Relaxed structures: amorphous B65N35 at 2.482 g/cm³

A learned potential made each cell by melting and quenching, and DFT then relaxed it at 0 K.

A cell of the glass, at a fixed density (B65N35), relaxed in r2SCAN+rVV10:
100
Lattice="9.2758 0 0 0 9.2758 0 0 0 9.2758" pbc="T T T"
B 2.929 2.436 0.156
B 8.047 4.382 0.196
N 9.186 1.277 0.306
N 6.763 3.584 0.3
N 1.263 5.839 0.292
B 4.884 0.756 0.468
B 7.409 6.961 0.508
N 9.211 3.755 0.647
B 1.334 4.379 0.616
N 0.904 8.268 0.551
B 9.269 0.007 0.968
B 1.122 6.95 1.141
B 8.982 2.413 1.151
B 3.879 6.088 1.439
N 3.955 9.068 1.365
N 5.54 1.743 1.495
N 2.568 1.927 1.499
B 6.184 3.077 1.465
B 5.538 6.428 1.46
B 7.579 7.856 1.87
B 2.861 0.546 1.956
B 4.26 7.75 1.984
N 8.334 9.042 2.043
N 1.938 4.31 2.136
N 8.653 2.148 2.539
B 2.191 2.887 2.479
B 3.255 4.973 2.514
N 1.354 6.841 2.618
B 5.91 1.245 2.676
B 6.098 7.492 2.671
B 7.948 0.904 2.849
B 6.345 4.01 2.808
B 2.994 6.73 2.788
B 7.733 5.031 3.029
B 6.196 5.694 3.052
N 2.011 0.127 3.156
B 1.044 5.204 3.192
N 9.003 4.567 3.263
B 1.289 8.143 3.426
B 8.755 3.132 3.571
B 7.391 6.765 3.589
B 6.67 0.79 3.91
N 2.145 2.571 3.867
N 3.776 4.501 3.943
B 5.81 8.633 3.881
B 5.31 4.474 4.012
B 1.829 1.212 4.117
B 3.048 5.753 4.169
N 1.685 5.158 4.643
N 0.388 8.095 4.559
B 8.629 7.066 4.651
B 2.578 3.713 4.774
B 6.049 5.877 4.836
B 5.818 1.882 4.855
N 8.619 2.694 4.965
N 5.004 8.356 5.008
B 5.904 3.665 5.447
B 0.047 9.169 5.401
N 1.153 1.007 5.458
N 4.554 1.535 5.469
B 4.986 6.992 5.501
B 4.229 0.123 5.578
B 7.306 2.545 5.652
N 8.791 6.151 5.836
B 0.276 2.164 5.898
B 0.891 5.469 5.885
B 7.35 5.516 5.95
N 2.827 3.324 6.228
B 4.153 2.737 6.254
N 3.125 8.93 6.332
B 7.92 9.226 6.414
B 1.993 0.444 6.587
N 7.142 1.22 6.608
B 6.956 3.908 6.749
N 4.217 6.68 6.677
B 3.163 7.615 6.954
B 5.245 3.946 7.128
N 1.418 5.125 7.146
B 8.068 6.71 7.185
N 7.534 8.132 7.24
N 9.273 2.337 7.298
B 7.821 2.495 7.36
B 2.235 3.956 7.43
B 6.764 5.528 7.481
B 4.851 5.658 7.647
N 1.444 0.459 7.881
B 6.385 1.32 7.872
B 4.894 2.441 7.945
N 2.084 7.375 7.859
B 1.519 6.108 8.208
B 0.488 1.431 8.284
B 6.502 3.03 8.269
B 6.536 8.225 8.36
B 1.536 8.476 8.565
N 5.993 0.206 8.739
B 7.883 5.856 8.699
N 4.066 1.769 8.849
B 6.114 6.472 8.842
N 2.278 3.573 8.858
B 4.448 5.901 9.273

A cell of the glass, at a fixed density (B65N35), relaxed in r2SCAN+rVV10:
100
Lattice="9.2758 0 0 0 9.2758 0 0 0 9.2758" pbc="T T T"
B 8.59 2.061 0.1
B 6.219 4.793 0.256
B 3.345 3.09 0.528
B 5.662 7.446 0.494
N 7.142 7.982 0.63
N 3.012 0.075 0.836
N 5.996 3.341 0.795
B 7.129 2.206 0.918
B 9.186 4.495 0.875
N 5.647 5.901 0.923
B 0.524 7.293 1.247
B 0.176 9.035 1.177
B 0.659 1.735 1.263
B 1.188 5.709 1.347
B 7.709 9.258 1.398
B 1.773 0.515 1.539
B 8.751 3.016 1.588
B 7.763 7.12 1.676
B 3.424 8.375 1.747
N 3.685 3.554 1.842
B 8.82 5.837 1.841
N 6.886 1.139 1.868
N 4.846 7.773 1.927
B 5.065 3.286 2.011
B 5.054 6.227 2.163
B 1.418 8.337 2.423
B 2.526 4.147 2.565
N 2.078 5.633 2.633
N 8.168 3.105 3.016
B 2.365 7.065 3.021
N 7.268 7.503 2.964
B 0.398 2.458 3.123
B 5.949 8.047 3.111
B 7.086 2.007 3.172
N 1.396 3.577 3.154
N 5.752 3.048 3.262
N 8.862 5.512 3.368
N 4.898 5.577 3.43
B 7.949 4.409 3.696
B 0.956 4.866 3.769
B 5.746 4.484 3.979
B 8.148 6.849 4.082
B 1.001 8.37 4.103
N 0.379 1.475 4.232
N 3.125 7.183 4.221
N 5.469 8.624 4.31
N 7.223 1.198 4.399
B 3.89 5.998 4.385
B 5.123 2.867 4.562
B 5.913 0.663 4.7
N 6.951 4.775 4.676
N 9.265 7.615 4.735
B 1.673 1.164 4.826
B 8.5 1.096 5.033
N 1.961 9.08 4.975
N 4.997 1.63 5.197
B 3.049 8.225 5.226
N 2.501 2.209 5.276
B 7.248 6.202 5.335
N 1.018 4.563 5.42
N 3.593 5.162 5.459
B 5.257 7.924 5.571
B 4.408 4.026 5.657
B 3.806 2.119 5.861
B 1.738 3.275 5.962
N 6.247 7.053 6.131
B 9.134 7.346 6.123
B 2.311 5.055 6.233
B 9.07 4.722 6.283
N 4.05 8.223 6.286
N 8.435 6.029 6.509
B 8.713 0.774 6.774
N 4.072 3.219 6.788
N 8.436 3.609 6.86
B 2.75 3.718 7.247
B 9.13 8.465 7.329
B 9.108 2.448 7.486
B 6.383 7.65 7.475
B 7.176 3.694 7.561
B 7.565 9.104 7.592
B 1.578 2.489 7.662
B 3.985 7.708 7.651
N 6.46 2.459 7.801
B 7.673 6.09 7.837
B 1.063 0.11 7.933
N 2.107 1.059 7.995
B 2.277 5.295 7.958
B 7.539 1.433 8.096
N 6.899 4.932 8.264
B 2.824 6.8 8.283
N 5.231 7.781 8.378
B 7.833 7.689 8.541
B 5.43 2.509 8.822
B 2.216 3.704 8.821
B 3.199 0.951 8.945
B 0.441 8.035 8.944
B 0.648 3.087 9.149
B 1.075 4.883 9.138
N 4.178 2.006 9.157
B 1.467 6.613 9.176

A cell of the glass, at a fixed density (B65N35), relaxed in r2SCAN+rVV10:
100
Lattice="9.2758 0 0 0 9.2758 0 0 0 9.2758" pbc="T T T"
N 3.991 3.988 0.109
B 9.214 8.148 0.086
B 5.995 8.792 0.137
B 6.702 1.184 0.376
B 6.754 6.648 0.365
N 0.355 6.777 0.361
B 3.417 0.171 0.483
B 4.196 2.609 0.572
N 8.864 4.376 0.824
B 0.111 0.21 1.244
B 8.329 1.539 1.248
B 4.668 8.518 1.175
B 0.966 1.988 1.255
B 3.568 4.582 1.425
B 8.913 6.003 1.426
B 2.357 8.527 1.366
B 5.561 2.039 1.57
N 7.493 6.686 1.557
B 4.048 6.92 1.684
B 6.063 0.086 1.812
N 2.64 7.142 1.771
B 9.054 3.21 1.868
N 2.199 4.66 1.99
N 4.548 5.59 1.954
B 1.543 0.462 2.132
B 1.791 6.041 2.236
B 4.058 2.394 2.373
B 1.404 3.447 2.443
B 4.674 0.763 2.485
B 2.395 1.97 2.458
B 6.506 3.064 2.547
B 8.213 0.556 2.674
B 7.906 2.304 2.735
N 0.428 6.227 2.713
B 7.274 7.331 2.807
N 7.061 8.825 2.94
N 6.482 4.402 3.097
B 5.144 5.033 3.162
B 0.33 0.268 3.693
B 1.942 0.924 3.772
B 9.236 3.18 3.759
B 9.197 6.88 3.839
B 7.538 4.983 3.868
B 4.356 0.195 4.015
B 1.818 2.686 3.958
N 7.541 6.502 3.998
B 4.308 3.119 4.109
B 8.393 1.51 4.153
N 4.404 4.77 4.329
N 3.001 0.181 4.495
N 8.663 4.337 4.519
B 6.797 8.961 4.497
B 0.648 1.722 4.711
B 0.111 8.262 4.806
N 5.409 8.895 4.843
N 2.887 3.163 4.909
B 3.278 4.674 5.162
B 5.242 2.474 5.428
B 7.372 6.911 5.528
N 7.835 8.441 5.495
B 2.606 8.561 5.542
B 7.672 1.808 5.704
B 9.173 4.941 5.748
B 5.004 7.885 5.807
N 1.181 8.446 5.895
N 6.591 2.68 5.967
B 3.014 2.299 6.126
N 5.982 6.865 6.152
N 3.632 7.8 6.205
N 2.683 5.379 6.257
N 8.381 6.025 6.313
B 0.654 1.615 6.38
N 4.356 1.98 6.515
B 1.391 4.865 6.695
N 8.52 1.343 6.974
N 1.915 1.958 6.991
B 7.829 9.113 7.006
B 6.509 3.533 7.124
B 5.513 5.934 7.098
B 3.131 6.7 7.09
B 0.93 7.926 7.172
N 5.457 4.509 7.288
B 8.216 6.562 7.634
B 4.727 1.242 7.697
N 1.926 7.187 7.86
N 8.755 8.08 7.853
B 6.297 0.452 8.019
N 7.461 3.336 8.212
N 1.159 4.882 8.157
N 4.439 6.34 8.157
B 7.694 1.856 8.26
B 2.246 1.978 8.376
B 4.56 4.79 8.381
N 7.396 5.852 8.588
B 1.211 6.236 8.653
N 3.586 1.409 8.885
B 7.826 4.468 8.981
B 0.744 3.919 9.094
N 1.283 2.592 9.216
B 5.124 7.224 9.252

A cell of the glass, at a fixed density (B65N35), relaxed in r2SCAN+rVV10:
100
Lattice="9.2758 0 0 0 9.2758 0 0 0 9.2758" pbc="T T T"
B 4.651 2.099 0.035
N 4.296 8.055 0.101
N 5.583 5.737 0.236
B 0.374 5.125 0.522
N 5.922 1.64 0.572
B 2.888 4.223 0.566
N 3.369 5.791 0.839
B 9.228 3.532 0.901
B 2.315 6.628 1.417
B 9.256 7.46 1.394
N 0.922 6.142 1.573
B 5.925 0.765 1.676
B 4.901 5.753 1.68
B 4.229 8.283 1.675
N 2.817 3.523 1.876
N 7.016 9.111 1.993
N 7.884 6.879 2.087
B 6.725 7.722 2.12
N 2.728 7.968 2.089
N 0.291 8.767 2.14
B 1.645 9.202 2.217
B 8.383 0.327 2.282
B 1.692 2.625 2.393
N 5.212 7.175 2.372
N 4.686 0.368 2.544
B 9.176 2.889 2.489
N 2.21 1.201 2.569
N 4.934 4.672 2.71
B 3.911 3.657 2.806
B 3.62 1.36 2.881
N 8.445 1.632 2.931
B 0.724 5.579 3.091
B 8.162 6.025 3.196
B 8.636 4.396 3.283
B 2.671 7.706 3.58
N 4.016 2.527 3.71
B 0.798 3.804 3.702
B 5.592 5.024 3.976
B 4.928 7.208 3.966
B 4.98 0.001 4.234
B 1.97 4.785 4.171
B 1.682 6.547 4.198
B 8.302 1.378 4.317
B 7.292 5.004 4.307
N 3.706 8.277 4.459
N 5.949 8.125 4.598
B 7.424 8.103 4.767
N 8.276 9.249 4.843
N 4.657 5.877 4.856
B 4.633 2.36 4.993
B 8.637 3.867 5.003
B 3.125 5.504 5.04
N 5.236 1.089 5.208
B 8.05 6.588 5.181
N 8.567 2.41 5.288
B 0.225 8.921 5.59
B 0.44 7.192 5.66
B 2.124 6.795 5.817
B 7.728 5.03 5.976
N 1.013 0.778 6.105
N 4.671 3.306 6.144
B 5.703 7.835 6.142
B 3.535 7.96 6.053
B 0.298 2.087 6.239
B 4.923 6.427 6.341
B 0.185 4.679 6.436
B 5.898 0.894 6.514
B 2.342 0.823 6.689
B 6.944 6.38 6.744
B 5.965 3.264 6.919
B 2.868 5.804 6.859
B 1.007 6.153 6.973
N 6.167 8.852 7.017
N 3.277 9.013 7.087
N 6.335 1.963 7.338
N 2.653 2.143 7.265
B 3.777 3 7.263
B 6.759 4.674 7.445
B 0.416 3.339 7.511
N 4.183 5.86 7.594
N 7.587 7.071 7.97
B 7.183 8.56 7.975
B 0.525 5.007 8.081
B 9.193 6.996 8.117
B 5.105 4.732 8.404
B 3.787 9.088 8.526
N 7.887 0.329 8.611
B 2.322 1.552 8.647
B 7.108 1.702 8.663
N 4.268 3.494 8.689
B 6.922 5.863 8.797
B 9.273 0.026 8.937
B 0.48 2.454 8.946
B 8.17 2.976 8.87
N 0.992 1.08 8.983
B 8.11 4.649 9.046
B 4.303 6.583 9.049
B 1.409 3.892 9.097
N 3.581 1.133 9.222
N 0.301 7.855 9.198

A cell of the glass, at a fixed density (B65N35), relaxed in r2SCAN+rVV10:
100
Lattice="9.2758 0 0 0 9.2758 0 0 0 9.2758" pbc="T T T"
B 7.954 7.263 0.086
B 8.97 2.371 0.197
B 6.069 8.975 0.211
B 4.58 1.738 0.275
B 0.93 1.245 0.392
B 8.824 4.848 0.512
B 5.783 3.86 0.585
N 4.365 3.177 0.725
N 2.661 6.702 0.668
N 7.245 8.369 0.674
N 7.772 5.918 0.764
N 5.573 0.915 0.954
B 1.977 3.951 1.168
N 0.89 4.986 1.333
B 1.336 6.418 1.302
B 0.821 9.267 1.284
B 8.221 3.298 1.456
B 8.829 1.396 1.694
N 6.669 3.28 1.713
B 3.438 7.44 1.701
N 3.462 8.876 1.878
B 0.522 7.706 2.018
B 6.296 1.7 2.11
B 4.784 0.136 2.208
B 7.272 8.594 2.163
N 7.56 0.853 2.419
B 3.927 2.997 2.378
N 2.574 3.434 2.413
B 2.056 8.967 2.438
B 0.013 4.337 2.474
B 7.751 6.174 2.499
B 0.961 1.089 2.641
N 6.319 5.807 2.848
N 3.959 6.63 2.82
N 8.298 7.65 2.772
B 0.025 2.613 2.885
B 6.066 4.364 2.921
B 5.376 6.858 2.926
N 5.832 8.363 2.89
B 4.97 1.743 3.339
B 1.54 3.166 3.398
N 8.63 5.241 3.36
B 1.591 7.542 3.484
B 2.9 6.53 3.798
B 7.838 1.094 3.889
B 4.972 3.47 3.86
B 1.475 0.002 3.999
N 8.516 2.285 4.162
B 8.371 7.849 4.358
B 5.921 8.765 4.478
N 4.896 0.735 4.609
N 0.646 8.049 4.58
N 1.416 3.243 4.836
B 8.356 5.375 4.786
N 7.438 9.255 4.816
B 3.929 4.565 4.851
N 2.344 0.591 4.993
N 3.048 5.644 4.951
B 9.204 3.179 5.068
N 7.865 6.693 5.19
B 3.68 0.342 5.36
B 5.342 2.002 5.41
N 5.589 7.594 5.422
B 4.273 3.264 5.683
N 8.493 4.266 5.722
B 2.472 2.949 5.778
B 6.624 6.694 5.92
B 1.025 7.719 5.977
B 7.387 0.704 6.21
B 1.691 0.739 6.288
N 6.492 1.849 6.259
B 2.309 5.557 6.299
B 4.465 7.542 6.328
N 1.149 6.389 6.558
N 3.874 8.847 6.601
N 1.036 8.866 6.847
N 2.044 2.013 6.853
B 4.805 4.451 6.949
B 8.114 4.088 7.132
B 6.043 5.778 7.322
N 8.2 0.583 7.386
B 6.861 2.7 7.42
B 4.254 6.154 7.362
B 3.178 4.807 7.639
B 9.106 8.733 7.619
B 0.226 6.208 7.658
B 6.332 4.21 7.837
B 4.205 9.183 7.939
B 8.169 1.948 8.064
B 2.655 2.036 8.168
B 0.295 3.409 8.156
N 9.111 4.834 8.199
N 8.787 7.384 8.178
N 3.82 1.212 8.502
B 5.208 6.756 8.658
N 5.123 8.283 8.684
B 3.389 6.018 8.91
B 3.098 3.77 9.111
B 1.525 2.812 9.193
B 6.335 5.508 9.239

A cell of the glass, at a fixed density (B65N35), relaxed in r2SCAN+rVV10:
100
Lattice="9.2758 0 0 0 9.2758 0 0 0 9.2758" pbc="T T T"
N 8.406 8.005 0.006
N 0.47 2.57 0.211
N 0.314 5.571 0.192
B 5.312 5.746 0.635
B 2.993 1.621 0.703
B 8.399 2.845 0.749
N 7.654 4.113 0.701
N 2.625 6.278 0.676
B 8.341 5.315 0.838
B 3.255 8.961 0.792
B 3.644 5.322 0.857
B 5.584 7.524 0.908
B 1.301 1.664 1.006
B 6.238 4.269 0.974
B 1.234 6.227 1.061
N 5.469 3.137 1.289
B 3.983 3.254 1.35
N 7.696 1.833 1.47
B 8.51 7.65 1.515
B 6.229 1.904 1.564
N 7.742 6.323 1.783
N 5.53 0.744 1.918
B 4.053 0.755 1.894
B 8.491 0.739 1.951
N 0.642 0.823 1.968
B 6.256 6.251 1.975
N 0.576 6.91 2.227
B 6.241 8.74 2.304
B 2.986 2.222 2.351
N 7.854 8.761 2.424
B 2.993 8.582 2.483
B 3.104 3.931 2.685
N 1.908 3.185 2.887
B 1.496 0.139 2.97
B 8.465 6.118 3.135
B 1.543 7.658 3.09
B 3.109 0.745 3.446
N 5.852 5.956 3.447
B 4.307 5.868 3.484
B 3.228 7.172 3.525
N 8.079 4.734 3.649
N 3.858 4.574 3.733
N 5.732 8.435 3.778
B 6.654 4.723 3.884
B 4.177 8.586 3.872
B 1.086 3.129 4.019
B 8.237 8.637 4.088
B 8.82 3.67 4.23
N 7.977 7.051 4.319
B 0.74 8.687 4.334
B 6.371 7.104 4.414
B 6.622 0.132 4.573
B 1.837 0.805 4.632
B 4.556 3.682 4.643
N 6.011 3.662 4.557
B 1.791 7.183 4.746
B 6.756 2.5 4.99
N 8.195 2.583 5.016
N 1.303 2.117 5.143
B 3.441 0.257 5.165
N 5.983 1.283 5.163
B 3.375 7.78 5.181
B 4.517 1.472 5.509
N 3.872 2.79 5.511
B 8.735 6.549 5.579
B 9.212 1.809 5.712
B 1.085 5.84 5.673
B 1.934 8.693 5.703
N 2.058 4.556 5.87
N 5.919 7.041 5.867
B 2.431 3.068 6.04
B 4.528 7.296 6.216
N 9.034 0.804 6.85
B 2.68 5.308 6.887
N 8.228 7.068 6.901
B 6.764 7.04 7.019
B 0.703 8.984 6.983
N 1.429 6.185 7.271
B 7.709 0.999 7.567
N 2.23 2.707 7.576
N 9.125 4.041 7.575
N 6.173 4.177 7.629
N 3.926 5.553 7.557
N 7.251 2.315 7.662
B 7.692 3.697 7.65
B 5.858 2.727 7.756
B 4.075 7.11 7.771
B 1.607 7.628 7.751
N 4.758 1.786 7.976
B 5.258 5.223 8.02
B 8.994 7.717 8.001
N 6.688 0.085 8.112
B 0.49 5.272 8.064
B 0.905 3.035 8.189
B 5.258 0.426 8.282
B 3.31 2.14 8.394
B 5.795 6.917 8.615
B 7.009 8.166 8.872
B 4.483 8.262 8.986
B 2.801 7.642 9.057
